Computed properties of CaScAu (P-62m)

CaScAu was built from MgScAu (P-62m; itself a constructed crystal) by replacing Mg by Ca.

Our DFT code relaxed the cell in r2SCAN, with our DFT code's soft PAW datasets, plane waves to 500 eV, Gaussian smearing of 0.1 eV. A copy was also relaxed with the hybrid HSE06 (our DFT code), PBEsol (our DFT code) and the machine-learned potential PET-OMat-S.

Computing times, on virtual CPUs of a shared AMD EPYC server
Method | k-points | One run
r2SCAN (our DFT code) | 5×5×8 | 68 s on 1 CPU
r2SCAN (VASP) | 5×5×8 | not given
PBEsol (our DFT code) | 5×5×8 | 33 s on 1 CPU
r2SCAN-L (VASP) | 5×5×8 | not given
r2SCAN+SOC (our DFT code) | 5×5×8 | 87 s on 2 CPUs
HSE06 (our DFT code) | 5×5×8 | 1.7 min on 8 CPUs
PET-OMat-S | n/a | under 1 s on 1 CPU
One run is the wall time to compute the 9-atom cell from scratch, at fixed geometry with those k-points, plus any analysis of its bands, orbitals and charges, which differs between methods.

A machine-learned potential finds that this structure, once disturbed, distorts and gains at least 136 meV per atom. HSE06 tends to make a metal's bands too wide and its moments too large, so a GGA is often nearer to measurement. The density of states is a broadened average over interpolated bands, and can be 20% or more from the value at the Fermi level itself.

data_CaScAu
_symmetry_space_group_name_H-M 'P-62m'
_symmetry_Int_Tables_number 189
_cell_length_a 7.436
_cell_length_b 7.436
_cell_length_c 4.601
_cell_angle_alpha 90
_cell_angle_beta 90
_cell_angle_gamma 120
loop_
_atom_site_label
_atom_site_fract_x
_atom_site_fract_y
_atom_site_fract_z
Ca1 0 0.7396 0.5
Sc1 0 0.412 0
Au1 0 0 0
Au2 0.3333 0.6667 0.5

Method | Formation energy (eV/atom) | Volume per atom (Å³) | Density of states at E_F (states/eV per atom) | Highest phonon at Γ (cm⁻¹)
r2SCAN | −0.412 | 24.48 | 0.96 | n/a
HSE06 | −0.341 | 24.85 | 0.67 | n/a
PBEsol | −0.367 | 23.78 | 1.09 | 271
PET-OMat-S | −0.376 | 25.16 | n/a | 239

It has no band gap in r2SCAN. It has none in HSE06 either.

At 0 K, PBEsol finds it unstable, with imaginary vibration at the zone centre (down to 44i cm⁻¹).